Relaxed structures from a DFT study of the aqueous cleavage of the Si-H bond of SiH(SiH3)2-H (a cluster model of silicon) by HF2⁻; 6 further explicit waters

They can include metastable forms and fragments. Learned potentials proposed many of the starting structures.

The reactants' complex (2 F, 21 H, 6 O and 3 Si atoms, charge -1, singlet), relaxed in B3LYP-D4 in a continuum of water:
32
pbc="F F F"
Si 1.569 4.075 -1.144
Si -0.279 3.641 0.235
Si 0.386 2.394 2.109
H -0.864 4.932 0.695
F -2.62 -2.553 -0.521
F -1.352 -3.799 0.919
O 1.826 -1.496 0.462
O -0.366 -1.536 2.206
O -1.829 -0.042 0.329
O -0.714 -2.167 -2.489
O 0.838 -3.801 -0.796
O 0.459 0.075 -1.292
H 2.66 4.716 -0.363
H 1.209 4.969 -2.276
H 2.086 2.796 -1.705
H -1.319 2.92 -0.545
H -0.782 1.945 2.911
H 1.247 3.247 2.972
H 1.173 1.205 1.698
H -2.002 -3.195 0.206
H 1.62 -2.345 0.005
H 1.145 -1.462 1.175
H -0.681 -2.412 1.901
H -0.891 -0.91 1.656
H -1.078 0.139 -0.277
H -2.213 -0.878 -0.011
H -0.305 -1.324 -2.192
H -1.473 -2.289 -1.88
H 0.133 -3.934 -0.127
H 0.373 -3.299 -1.505
H 1.067 -0.406 -0.67
H 0.979 0.79 -1.686

The products' complex (2 F, 21 H, 6 O and 3 Si atoms, charge -1, singlet), relaxed in B3LYP-D4 in a continuum of water:
32
pbc="F F F"
Si 0.475 -3.096 0.334
Si -0.692 -1.186 1.07
Si -2.291 -1.386 2.78
H -1.066 2.052 2.125
F 0.646 -0.79 2.225
F -2.02 -1.563 -0.136
O -0.971 -0.739 -2.52
O -1.436 2 -2.659
O 1.189 2.48 -2.082
O 1.64 2.922 0.636
O 2.587 0.349 0.664
O 1.658 -0.283 -1.919
H 1.949 -3.006 0.534
H 0.019 -4.293 1.103
H 0.238 -3.409 -1.103
H -0.502 0.13 0.411
H -2.898 -2.749 2.773
H -1.757 -1.155 4.152
H -3.415 -0.426 2.58
H -0.975 2.618 2.626
H -1.424 -1.068 -1.714
H -1.225 0.213 -2.58
H -0.511 2.259 -2.409
H -1.988 2.292 -1.917
H 1.462 1.536 -2.098
H 1.302 2.739 -1.137
H 0.816 2.91 1.147
H 1.998 2 0.717
H 2.285 0.06 -0.226
H 1.972 -0.091 1.29
H 2.216 -0.778 -2.537
H 0.722 -0.541 -2.131

An intermediate (2 F, 21 H, 6 O and 3 Si atoms, charge -1, singlet), relaxed in B3LYP-D4 in a continuum of water:
32
pbc="F F F"
Si 2.067 2.668 -1.52
Si 1.593 2.153 0.72
Si 3.884 1.306 1.079
H 1.049 0.805 1.079
F -0.168 2.73 0.547
F -0.118 -3.397 1.039
O 0.042 -0.702 -1.938
O -1.687 1.156 -0.993
O -3.046 -0.431 0.851
O -0.958 -3.044 -1.14
O -0.77 -1.034 2.184
O -3.569 -2.513 -0.822
H 0.934 3.153 -2.362
H 3.124 3.721 -1.572
H 2.635 1.474 -2.21
H 1.766 3.192 1.779
H 4.133 0.884 2.502
H 4.249 0.079 0.288
H 5.019 2.252 0.798
H -0.503 -3.245 0.03
H -0.565 0.004 -1.582
H 0.882 -0.572 -1.472
H -2.242 0.651 -0.356
H -1.158 1.768 -0.429
H -3.703 -0.052 1.455
H -2.252 -0.652 1.408
H -0.58 -2.173 -1.463
H -1.942 -2.895 -1.057
H -0.114 -0.388 1.867
H -0.478 -1.896 1.809
H -4.04 -3.222 -0.357
H -3.484 -1.779 -0.163
